Relaxed structures: P21/c ZrO2(111) on I4/mmm Rb2HgO2(001)

2 cells of ZrO2(111) on 6 of Rb2HgO2(001), with [10-1] along [010]; the film is strained by +2.8% and −1.7% in the plane and −0.2% along its normal. The learned potential PET-MAD placed the film on the substrate, for up to three pairs of terminations. DFT then relaxed up to 6 Å on each side of the interface, with the rest of the substrate held and the rest of the film rigid, and the same atoms of each slab alone.

The interface (18 Hg, 148 O, 36 Rb and 56 Zr atoms), relaxed in r2SCAN+rVV10:
258
Lattice="8.1744 0 0 0 12.2615 0 0 0 56" pbc="T T F"
Rb 2.05 2.052 7.511
Rb 6.137 2.052 7.511
Rb 2.05 6.139 7.511
Rb 6.137 6.139 7.511
Rb 2.05 10.226 7.511
Rb 6.137 10.226 7.511
O 0.009 0.011 8.012
O 4.096 0.011 8.012
O 0.009 4.098 8.012
O 4.096 4.098 8.012
O 0.009 8.185 8.012
O 4.096 8.185 8.012
Hg 0.004 0.006 9.981
Hg 4.091 0.006 9.981
Hg 0.004 4.093 9.981
Hg 4.091 4.093 9.981
Hg 0.004 8.18 9.981
Hg 4.091 8.18 9.981
O 0 0 11.95
O 4.087 0 11.95
O 0 4.087 11.95
O 4.087 4.087 11.95
O 0 8.174 11.95
O 4.087 8.174 11.95
Rb 2.044 2.044 12.353
Rb 6.131 2.044 12.353
Rb 2.044 6.131 12.353
Rb 6.131 6.131 12.353
Rb 2.044 10.218 12.353
Rb 6.131 10.218 12.353
Rb 0 0 14.711
Rb 4.087 0 14.711
Rb 0 4.087 14.711
Rb 4.087 4.087 14.711
Rb 0 8.174 14.711
Rb 4.087 8.174 14.711
O 2.044 2.044 15.114
O 6.131 2.044 15.114
O 2.044 6.131 15.114
O 6.131 6.131 15.114
O 2.044 10.218 15.114
O 6.131 10.218 15.114
Hg 2.044 2.044 17.098
Hg 6.131 2.044 17.098
Hg 2.044 6.131 17.098
Hg 6.131 6.131 17.098
Hg 2.044 10.218 17.098
Hg 6.131 10.218 17.098
O 2.044 2.044 19.081
O 6.131 2.044 19.081
O 2.044 6.131 19.081
O 6.131 6.131 19.081
O 2.044 10.218 19.081
O 6.131 10.218 19.081
Rb 0 0 19.484
Rb 4.087 0 19.484
Rb 0 4.087 19.484
Rb 4.087 4.087 19.484
Rb 0 8.174 19.484
Rb 4.087 8.174 19.484
Rb 2.044 2.044 21.842
Rb 6.131 2.044 21.842
Rb 2.044 6.131 21.842
Rb 6.131 6.131 21.842
Rb 2.044 10.218 21.842
Rb 6.131 10.218 21.842
O 4.085 -0.001 22.242
O 8.171 8.175 22.244
O 0.003 -0.001 22.316
O 0.005 4.088 22.278
O 4.082 4.09 22.268
O 4.094 8.173 22.304
Hg 0.033 4.091 24.247
Hg 4.053 4.115 24.237
Hg 8.126 8.189 24.212
Hg 4.075 12.243 24.211
Hg 0.015 0.007 24.287
Hg 4.111 8.162 24.275
O 0.034 4.088 26.219
O 4.035 4.122 26.207
O 4.123 8.164 26.248
O 8.101 8.2 26.178
O 4.069 12.237 26.177
O 0.015 0.018 26.262
Rb 6.063 2.047 26.478
Rb 2.028 2.064 26.627
Rb 6.153 6.08 26.578
Rb 2.001 6.206 26.589
Rb 2.075 10.194 26.598
Rb 6.157 10.244 26.673
O 5.946 2.653 29.245
O 1.863 8.825 29.237
O 6.945 5.515 29.514
O 2.85 11.635 29.545
O 2.141 5.917 29.595
O 6.244 12.014 29.614
O 0.929 2.54 29.768
O 5.017 8.712 29.789
Zr 7.243 1.485 30.187
Zr 0.678 4.744 30.222
Zr 3.158 7.654 30.173
Zr 4.76 10.884 30.26
Zr 5.423 4.175 30.419
Zr 2.535 1.247 30.524
Zr 6.627 7.387 30.51
Zr 1.333 10.316 30.453
O 4.805 6.242 30.826
O 0.714 0.103 30.859
O 3.701 2.971 30.868
O 7.789 9.106 30.879
O 7.117 3.495 31.341
O 3.029 9.623 31.358
O 4.149 0.233 31.503
O 0.057 6.352 31.482
O 1.654 4.403 32.021
O 5.738 10.533 32.05
O 6.846 1.108 32.233
O 2.764 7.237 32.223
O 2.031 1.629 32.477
O 6.122 7.753 32.47
O 5.011 4.394 32.622
O 0.924 10.521 32.643
Zr 3.144 3.352 32.955
Zr 7.232 9.478 32.962
Zr 0.515 0.319 33.084
Zr 4.606 6.449 33.069
Zr 1.049 6.036 33.228
Zr 5.138 12.171 33.247
Zr 6.654 3.037 33.348
Zr 2.569 9.159 33.357
O 4.765 1.977 33.687
O 0.679 8.1 33.685
O 7.768 4.719 33.844
O 3.68 10.849 33.85
O 2.947 5.285 34.066
O 7.038 11.42 34.077
O 8.089 1.946 34.314
O 4.006 8.072 34.311
O 1.631 0.131 34.822
O 5.718 6.262 34.822
O 2.68 2.916 35.06
O 6.767 9.047 35.06
O 5.998 3.504 35.31
O 1.911 9.635 35.31
O 4.93 0.111 35.469
O 0.843 6.242 35.469
Zr 7.139 5.162 35.828
Zr 3.051 11.293 35.828
Zr 4.54 2.172 35.908
Zr 0.452 8.303 35.908
Zr 0.989 1.719 36.072
Zr 2.477 4.859 36.149
Zr 5.076 7.85 36.072
Zr 6.564 10.989 36.149
O 0.597 3.78 36.51
O 4.684 9.911 36.51
O 7.706 0.387 36.668
O 3.619 6.517 36.668
O 2.851 0.979 36.918
O 6.938 7.11 36.918
O 3.898 3.763 37.157
O 7.985 9.894 37.157
O 5.635 1.946 37.657
O 1.547 8.077 37.657
O 6.683 4.731 37.895
O 2.596 10.862 37.895
O 1.827 5.319 38.145
O 5.914 11.45 38.145
O 0.759 1.925 38.304
O 4.846 8.056 38.304
Zr 7.055 0.846 38.663
Zr 0.369 3.986 38.743
Zr 2.968 6.977 38.663
Zr 4.456 10.117 38.743
Zr 4.992 3.534 38.907
Zr 0.905 9.665 38.907
Zr 2.393 0.543 38.984
Zr 6.48 6.674 38.984
O 4.6 5.595 39.345
O 0.513 11.725 39.345
O 3.535 2.201 39.503
O 7.622 8.332 39.503
O 6.854 2.794 39.754
O 2.767 8.924 39.754
O 7.901 5.578 39.992
O 3.814 11.708 39.992
O 1.464 3.761 40.492
O 5.551 9.891 40.492
O 6.599 0.415 40.73
O 2.512 6.546 40.73
O 1.743 1.003 40.98
O 5.83 7.134 40.98
O 4.763 3.74 41.139
O 0.676 9.871 41.139
Zr 2.884 2.661 41.498
Zr 6.971 8.791 41.498
Zr 4.372 5.801 41.578
Zr 0.285 11.932 41.578
Zr 0.821 5.349 41.742
Zr 4.909 11.479 41.742
Zr 6.396 2.357 41.819
Zr 2.309 8.488 41.819
O 4.517 1.278 42.18
O 0.429 7.409 42.18
O 7.539 4.016 42.338
O 3.451 10.147 42.338
O 2.683 4.608 42.589
O 6.77 10.739 42.589
O 7.818 1.262 42.827
O 3.73 7.392 42.827
O 5.449 5.585 43.334
O 1.361 11.716 43.334
O 2.418 2.237 43.58
O 6.505 8.367 43.58
O 5.766 2.804 43.795
O 1.678 8.935 43.795
O 0.597 5.547 43.964
O 4.684 11.678 43.964
Zr 6.882 4.49 44.291
Zr 2.795 10.62 44.291
Zr 4.313 1.482 44.409
Zr 0.225 7.613 44.409
Zr 0.759 1.076 44.575
Zr 4.846 7.207 44.575
Zr 2.212 4.17 44.698
Zr 6.299 10.301 44.698
O 0.35 3.13 45.012
O 4.437 9.261 45.012
O 3.339 5.896 45.184
O 7.426 12.026 45.184
O 2.601 0.283 45.418
O 6.688 6.414 45.418
O 3.705 3.111 45.616
O 7.792 9.241 45.616
O 5.309 1.161 46.153
O 1.222 7.292 46.153
O 6.416 4.021 46.295
O 2.329 10.152 46.295
O 0.567 1.29 46.82
O 1.662 4.545 46.781
O 4.654 7.421 46.82
O 5.749 10.676 46.781
Zr 6.924 0.136 47.136
Zr 2.837 6.266 47.136
Zr 8.092 3.34 47.221
Zr 4.005 9.471 47.221
Zr 4.681 2.76 47.397
Zr 0.594 8.891 47.397
Zr 6.306 6.016 47.458
Zr 2.219 12.147 47.458
O 4.449 4.973 47.889
O 0.361 11.104 47.889
O 3.222 1.61 48.061
O 6.582 2.009 48.131
O 7.309 7.74 48.061
O 2.495 8.139 48.131
O 7.595 4.845 48.423
O 3.507 10.976 48.423

The strained slab of P21/c ZrO2(111) alone (112 O and 56 Zr atoms), relaxed in r2SCAN+rVV10:
168
Lattice="8.1744 0 0 0 12.2615 0 0 0 33.6" pbc="T T F"
O 5.953 2.687 7.205
O 1.866 8.817 7.205
O 6.96 5.519 7.504
O 2.873 11.65 7.504
O 2.158 5.909 7.582
O 6.245 12.04 7.582
O 0.919 2.563 7.745
O 5.006 8.693 7.745
Zr 7.233 1.514 8.163
Zr 0.691 4.758 8.225
Zr 3.146 7.645 8.163
Zr 4.778 10.889 8.225
Zr 5.438 4.188 8.404
Zr 1.351 10.319 8.404
Zr 2.536 1.26 8.487
Zr 6.623 7.391 8.487
O 0.719 0.113 8.812
O 3.705 2.979 8.844
O 4.806 6.244 8.812
O 7.792 9.11 8.844
O 7.122 3.498 9.326
O 3.034 9.629 9.326
O 4.153 0.236 9.471
O 0.066 6.366 9.471
O 1.658 4.407 10.014
O 5.745 10.538 10.014
O 6.851 1.113 10.207
O 2.763 7.244 10.207
O 2.035 1.632 10.444
O 6.122 7.763 10.444
O 5.018 4.398 10.605
O 0.93 10.529 10.605
Zr 3.154 3.354 10.932
Zr 7.241 9.485 10.932
Zr 0.523 0.323 11.05
Zr 4.61 6.454 11.05
Zr 1.055 6.045 11.215
Zr 5.143 12.175 11.215
Zr 6.66 3.038 11.33
Zr 2.573 9.169 11.33
O 4.771 1.98 11.661
O 0.683 8.11 11.661
O 7.773 4.724 11.821
O 3.686 10.855 11.821
O 2.956 5.292 12.045
O 7.043 11.423 12.045
O 8.098 1.949 12.286
O 4.01 8.08 12.286
O 1.637 0.137 12.797
O 5.724 6.268 12.797
O 2.686 2.922 13.035
O 6.773 9.053 13.035
O 6.004 3.51 13.284
O 1.917 9.641 13.284
O 4.936 0.116 13.444
O 0.849 6.247 13.444
Zr 7.145 5.168 13.803
Zr 3.057 11.299 13.803
Zr 4.546 2.178 13.883
Zr 0.458 8.308 13.883
Zr 0.995 1.725 14.046
Zr 5.082 7.856 14.046
Zr 2.483 4.864 14.124
Zr 6.57 10.995 14.124
O 0.603 3.785 14.484
O 4.69 9.916 14.484
O 7.712 0.392 14.643
O 3.625 6.523 14.643
O 2.857 0.985 14.893
O 6.944 7.115 14.893
O 3.904 3.769 15.131
O 7.991 9.899 15.131
O 5.641 1.952 15.632
O 1.553 8.082 15.632
O 6.689 4.737 15.87
O 2.602 10.867 15.87
O 1.833 5.325 16.119
O 5.92 11.455 16.119
O 0.765 1.931 16.279
O 4.853 8.062 16.279
Zr 7.061 0.852 16.638
Zr 2.974 6.982 16.638
Zr 0.375 3.992 16.718
Zr 4.462 10.123 16.718
Zr 4.998 3.54 16.881
Zr 0.911 9.671 16.881
Zr 2.399 0.548 16.959
Zr 6.486 6.679 16.959
O 4.606 5.6 17.32
O 0.519 11.731 17.32
O 3.541 2.207 17.478
O 7.628 8.338 17.478
O 6.86 2.799 17.728
O 2.773 8.93 17.728
O 7.907 5.583 17.966
O 3.82 11.714 17.966
O 1.47 3.766 18.467
O 5.557 9.897 18.467
O 6.605 0.421 18.705
O 2.518 6.551 18.705
O 1.749 1.008 18.954
O 5.836 7.139 18.954
O 4.769 3.746 19.114
O 0.682 9.877 19.114
Zr 2.89 2.666 19.473
Zr 6.977 8.797 19.473
Zr 4.378 5.807 19.553
Zr 0.291 11.938 19.553
Zr 0.827 5.354 19.716
Zr 4.915 11.485 19.716
Zr 6.402 2.363 19.794
Zr 2.315 8.494 19.794
O 4.523 1.284 20.154
O 0.435 7.415 20.154
O 7.545 4.022 20.313
O 3.458 10.152 20.313
O 2.689 4.614 20.563
O 6.776 10.745 20.563
O 7.824 1.267 20.801
O 3.736 7.398 20.801
O 5.455 5.591 21.308
O 1.367 11.722 21.308
O 2.424 2.242 21.555
O 6.511 8.373 21.555
O 5.772 2.81 21.77
O 1.685 8.94 21.77
O 0.603 5.553 21.939
O 4.69 11.683 21.939
Zr 6.888 4.495 22.265
Zr 2.801 10.626 22.265
Zr 4.319 1.488 22.384
Zr 0.231 7.618 22.384
Zr 0.765 1.082 22.549
Zr 4.852 7.213 22.549
Zr 2.217 4.176 22.672
Zr 6.305 10.307 22.672
O 0.356 3.136 22.987
O 4.443 9.267 22.987
O 3.345 5.901 23.159
O 7.432 12.032 23.159
O 2.607 0.289 23.393
O 6.694 6.42 23.393
O 3.711 3.116 23.591
O 7.798 9.247 23.591
O 5.315 1.167 24.127
O 1.228 7.297 24.127
O 6.422 4.027 24.27
O 2.334 10.158 24.27
O 0.573 1.296 24.795
O 1.668 4.551 24.755
O 4.66 7.427 24.795
O 5.755 10.682 24.755
Zr 6.93 0.141 25.111
Zr 2.843 6.272 25.111
Zr 8.098 3.346 25.196
Zr 4.011 9.476 25.196
Zr 4.687 2.766 25.372
Zr 6.312 6.022 25.433
Zr 0.6 8.896 25.372
Zr 2.225 12.152 25.433
O 4.455 4.979 25.864
O 0.367 11.11 25.864
O 3.228 1.615 26.036
O 7.315 7.746 26.036
O 6.588 2.014 26.105
O 2.501 8.145 26.105
O 7.601 4.851 26.397
O 3.514 10.981 26.397
